Relaxed structures from a DFT study of anatase TiO2 with 1 Ga for Ti and 1 Ta for Ti in 16 formula units; lowest arrangement found, stress-free

They can include metastable forms, forms that only their symmetry keeps from distorting, and reference structures, such as a clean host or a free molecule. Many lattices were held, and may come from another functional. Learned potentials proposed many of the starting structures, and made any amorphous part.

A crystal, started in the anatase structure (GaTaTi14O32), loosely relaxed in PBEsol with the lattice free:
{"group": "Pm", "cell": {"a": 7.559, "b": 7.542, "c": 9.623, "beta": 90.06}, "sites": [["Ga", "1b", 0.5017, 0.5, 0.0054], ["O", "1a", 0.248, 0, 0.9548], ["O", "1a", 0.2492, 0, 0.5411], ["O", "1a", 0.4984, 0, 0.7922], ["O", "1a", 0.4988, 0, 0.2074], ["O", "1a", 0.7492, 0, 0.5435], ["O", "1a", 0.7501, 0, 0.9555], ["O", "1a", 0.9984, 0, 0.208], ["O", "1a", 0.9992, 0, 0.7927], ["O", "1b", 0.2452, 0.5, 0.9581], ["O", "1b", 0.2503, 0.5, 0.5404], ["O", "1b", 0.5, 0.5, 0.2121], ["O", "1b", 0.5006, 0.5, 0.7935], ["O", "1b", 0.7483, 0.5, 0.5433], ["O", "1b", 0.7532, 0.5, 0.9562], ["O", "1b", 0.9964, 0.5, 0.2088], ["O", "1b", 0.9972, 0.5, 0.7931], ["O", "2c", 0.2475, 0.2477, 0.7049], ["O", "2c", 0.2482, 0.2474, 0.2926], ["O", "2c", 0.4995, 0.2503, 0.4575], ["O", "2c", 0.4996, 0.2469, 0.0449], ["O", "2c", 0.7494, 0.2472, 0.2938], ["O", "2c", 0.7498, 0.2501, 0.7068], ["O", "2c", 0.9986, 0.2509, 0.4569], ["O", "2c", 0.999, 0.2485, 0.0451], ["Ta", "1b", 0.2494, 0.5, 0.7512], ["Ti", "1a", 0.249, 0, 0.7521], ["Ti", "1a", 0.4998, 0, 0.0008], ["Ti", "1a", 0.7483, 0, 0.7503], ["Ti", "1a", 0.9982, 0, 0.9995], ["Ti", "1b", 0.7485, 0.5, 0.7511], ["Ti", "1b", 0.9935, 0.5, 0.007], ["Ti", "2c", 0.2507, 0.2459, 0.4919], ["Ti", "2c", 0.5008, 0.2506, 0.2475], ["Ti", "2c", 0.7486, 0.2501, 0.5004], ["Ti", "2c", 0.9959, 0.2479, 0.2508]]}

A crystal, started in the anatase structure (GaTaTi14O32), loosely relaxed in PBEsol with the lattice free:
{"group": "C2", "cell": {"a": 10.68, "b": 10.679, "c": 9.624, "beta": 90.0}, "sites": [["Ga", "2b", 0, 0.2515, 0.5], ["O", "4c", 0.0001, 0.251, 0.7099], ["O", "4c", 0.0002, 0.9995, 0.2087], ["O", "4c", 0.0003, 0.7503, 0.2933], ["O", "4c", 0.0006, 0.5018, 0.7942], ["O", "4c", 0.1241, 0.6256, 0.456], ["O", "4c", 0.1249, 0.375, 0.9582], ["O", "4c", 0.1253, 0.8742, 0.5429], ["O", "4c", 0.1254, 0.6255, 0.0426], ["O", "4c", 0.1259, 0.1265, 0.0437], ["O", "4c", 0.126, 0.8746, 0.9558], ["O", "4c", 0.1262, 0.377, 0.5446], ["O", "4c", 0.127, 0.1245, 0.457], ["O", "4c", 0.2489, 0.751, 0.2052], ["O", "4c", 0.2489, 0.7502, 0.7921], ["O", "4c", 0.2496, 0.5006, 0.293], ["O", "4c", 0.2496, 0.5004, 0.707], ["Ta", "2a", 0, 0.001, 0], ["Ti", "2a", 0, 0.5001, 0], ["Ti", "2b", 0, 0.7478, 0.5], ["Ti", "4c", 0.1235, 0.3746, 0.7485], ["Ti", "4c", 0.1247, 0.625, 0.2492], ["Ti", "4c", 0.1265, 0.128, 0.2596], ["Ti", "4c", 0.1276, 0.8731, 0.7423], ["Ti", "4c", 0.2472, 0.4997, 0.5011], ["Ti", "4c", 0.2493, 0.2509, 0.9983]]}

A crystal, started in the anatase structure (GaTaTi14O32), loosely relaxed in PBEsol with the lattice free:
{"group": "P-4m2", "cell": {"a": 7.552, "c": 9.624}, "sites": [["Ga", "1d", 0, 0, 0.5], ["O", "2e", 0, 0, 0.2901], ["O", "2f", 0.5, 0.5, 0.2906], ["O", "2g", 0, 0.5, 0.2932], ["O", "2g", 0, 0.5, 0.7096], ["O", "4j", 0, 0.2491, 0.0416], ["O", "4j", 0, 0.2535, 0.4554], ["O", "4k", 0.2485, 0.5, 0.9584], ["O", "4k", 0.249, 0.5, 0.5461], ["O", "8l", 0.2501, 0.2514, 0.2056], ["Ta", "1c", 0.5, 0.5, 0.5], ["Ti", "2g", 0, 0.5, 0.4974], ["Ti", "4h", 0.247, 0.247, 0], ["Ti", "4j", 0, 0.2477, 0.2527], ["Ti", "4k", 0.2454, 0.5, 0.758]]}

A crystal, started in the anatase structure (GaTaTi14O32), loosely relaxed in PBEsol with the lattice free:
{"group": "Pm", "cell": {"a": 7.551, "b": 7.553, "c": 9.623, "beta": 90.02}, "sites": [["Ga", "1b", 0.9937, 0.5, 0.9997], ["O", "1a", 0.2436, 0, 0.4588], ["O", "1a", 0.245, 0, 0.0412], ["O", "1a", 0.4954, 0, 0.7908], ["O", "1a", 0.4959, 0, 0.2051], ["O", "1a", 0.7427, 0, 0.0421], ["O", "1a", 0.7441, 0, 0.4556], ["O", "1a", 0.9921, 0, 0.2053], ["O", "1a", 0.9924, 0, 0.7905], ["O", "1b", 0.2433, 0.5, 0.4594], ["O", "1b", 0.247, 0.5, 0.0449], ["O", "1b", 0.4937, 0.5, 0.2071], ["O", "1b", 0.4946, 0.5, 0.7912], ["O", "1b", 0.7408, 0.5, 0.0443], ["O", "1b", 0.7443, 0.5, 0.4569], ["O", "1b", 0.9932, 0.5, 0.7885], ["O", "1b", 0.9944, 0.5, 0.2099], ["O", "2c", 0.2444, 0.2497, 0.7069], ["O", "2c", 0.2456, 0.2514, 0.2948], ["O", "2c", 0.494, 0.2495, 0.9543], ["O", "2c", 0.4943, 0.2503, 0.5426], ["O", "2c", 0.7425, 0.249, 0.2929], ["O", "2c", 0.7434, 0.2492, 0.7058], ["O", "2c", 0.9934, 0.2502, 0.542], ["O", "2c", 0.9938, 0.2475, 0.954], ["Ta", "1a", 0.2439, 0, 0.2497], ["Ti", "1a", 0.4986, 0, 0.9915], ["Ti", "1a", 0.7439, 0, 0.2513], ["Ti", "1a", 0.9896, 0, 0.9909], ["Ti", "1b", 0.2422, 0.5, 0.2455], ["Ti", "1b", 0.4951, 0.5, 0.0007], ["Ti", "1b", 0.7455, 0.5, 0.247], ["Ti", "2c", 0.2427, 0.2552, 0.5071], ["Ti", "2c", 0.4966, 0.2524, 0.749], ["Ti", "2c", 0.7443, 0.2515, 0.4987], ["Ti", "2c", 0.9919, 0.2537, 0.7516]]}

A crystal, started in the anatase structure (GaTaTi14O32), relaxed in PBEsol with the lattice free:
{"group": "Pmm2", "cell": {"a": 7.546, "b": 7.551, "c": 9.628}, "sites": [["Ga", "1c", 0.5, 0, 0.2513], ["O", "1a", 0, 0, 0.0438], ["O", "1a", 0, 0, 0.4584], ["O", "1b", 0, 0.5, 0.0448], ["O", "1b", 0, 0.5, 0.46], ["O", "1c", 0.5, 0, 0.0382], ["O", "1c", 0.5, 0, 0.4609], ["O", "1d", 0.5, 0.5, 0.0419], ["O", "1d", 0.5, 0.5, 0.4609], ["O", "2e", 0.2472, 0, 0.2958], ["O", "2e", 0.2505, 0, 0.7097], ["O", "2f", 0.2474, 0.5, 0.2971], ["O", "2f", 0.2489, 0.5, 0.7095], ["O", "2g", 0, 0.249, 0.7936], ["O", "2g", 0, 0.2515, 0.2069], ["O", "2h", 0.5, 0.2493, 0.7926], ["O", "2h", 0.5, 0.25, 0.2045], ["O", "4i", 0.2483, 0.2501, 0.5457], ["O", "4i", 0.249, 0.2515, 0.9568], ["Ta", "1d", 0.5, 0.5, 0.2508], ["Ti", "1a", 0, 0, 0.2525], ["Ti", "1b", 0, 0.5, 0.2492], ["Ti", "2e", 0.2516, 0, 0.498], ["Ti", "2f", 0.2456, 0.5, 0.5093], ["Ti", "2g", 0, 0.2489, 0.0016], ["Ti", "2h", 0.5, 0.2443, 0.9955], ["Ti", "4i", 0.2485, 0.2468, 0.751]]}

A crystal, started in the anatase structure (GaTaTi14O32), relaxed in r2SCAN+rVV10 with the lattice free:
{"group": "Pmm2", "cell": {"a": 7.556, "b": 7.56, "c": 9.591}, "sites": [["Ga", "1c", 0.5, 0, 0.2511], ["O", "1a", 0, 0, 0.0431], ["O", "1a", 0, 0, 0.4587], ["O", "1b", 0, 0.5, 0.0443], ["O", "1b", 0, 0.5, 0.4606], ["O", "1c", 0.5, 0, 0.0384], ["O", "1c", 0.5, 0, 0.4609], ["O", "1d", 0.5, 0.5, 0.0415], ["O", "1d", 0.5, 0.5, 0.4615], ["O", "2e", 0.2478, 0, 0.2945], ["O", "2e", 0.2504, 0, 0.7101], ["O", "2f", 0.2476, 0.5, 0.2963], ["O", "2f", 0.2488, 0.5, 0.7099], ["O", "2g", 0, 0.2491, 0.7931], ["O", "2g", 0, 0.2514, 0.2077], ["O", "2h", 0.5, 0.2493, 0.7922], ["O", "2h", 0.5, 0.2499, 0.2058], ["O", "4i", 0.2486, 0.25, 0.5448], ["O", "4i", 0.2492, 0.2512, 0.9576], ["Ta", "1d", 0.5, 0.5, 0.2508], ["Ti", "1a", 0, 0, 0.2526], ["Ti", "1b", 0, 0.5, 0.2494], ["Ti", "2e", 0.252, 0, 0.4973], ["Ti", "2f", 0.2457, 0.5, 0.5092], ["Ti", "2g", 0, 0.2489, 0.0016], ["Ti", "2h", 0.5, 0.244, 0.9961], ["Ti", "4i", 0.2486, 0.2466, 0.751]]}

A crystal, started in the anatase structure (GaTaTi14O32), relaxed in LDA with the lattice free:
{"group": "Pmm2", "cell": {"a": 7.49, "b": 7.494, "c": 9.541}, "sites": [["Ga", "1c", 0.5, 0, 0.2512], ["O", "1a", 0, 0, 0.0435], ["O", "1a", 0, 0, 0.4585], ["O", "1b", 0, 0.5, 0.0444], ["O", "1b", 0, 0.5, 0.4604], ["O", "1c", 0.5, 0, 0.0377], ["O", "1c", 0.5, 0, 0.461], ["O", "1d", 0.5, 0.5, 0.0414], ["O", "1d", 0.5, 0.5, 0.4618], ["O", "2e", 0.2476, 0, 0.295], ["O", "2e", 0.2507, 0, 0.7097], ["O", "2f", 0.2471, 0.5, 0.2973], ["O", "2f", 0.2489, 0.5, 0.7102], ["O", "2g", 0, 0.2487, 0.7934], ["O", "2g", 0, 0.2515, 0.2073], ["O", "2h", 0.5, 0.2492, 0.792], ["O", "2h", 0.5, 0.2493, 0.2048], ["O", "4i", 0.2482, 0.2501, 0.5453], ["O", "4i", 0.2491, 0.2518, 0.9572], ["Ta", "1d", 0.5, 0.5, 0.2509], ["Ti", "1a", 0, 0, 0.2523], ["Ti", "1b", 0, 0.5, 0.2495], ["Ti", "2e", 0.2516, 0, 0.4981], ["Ti", "2f", 0.2456, 0.5, 0.5093], ["Ti", "2g", 0, 0.2491, 0.0015], ["Ti", "2h", 0.5, 0.2443, 0.9953], ["Ti", "4i", 0.2485, 0.247, 0.751]]}
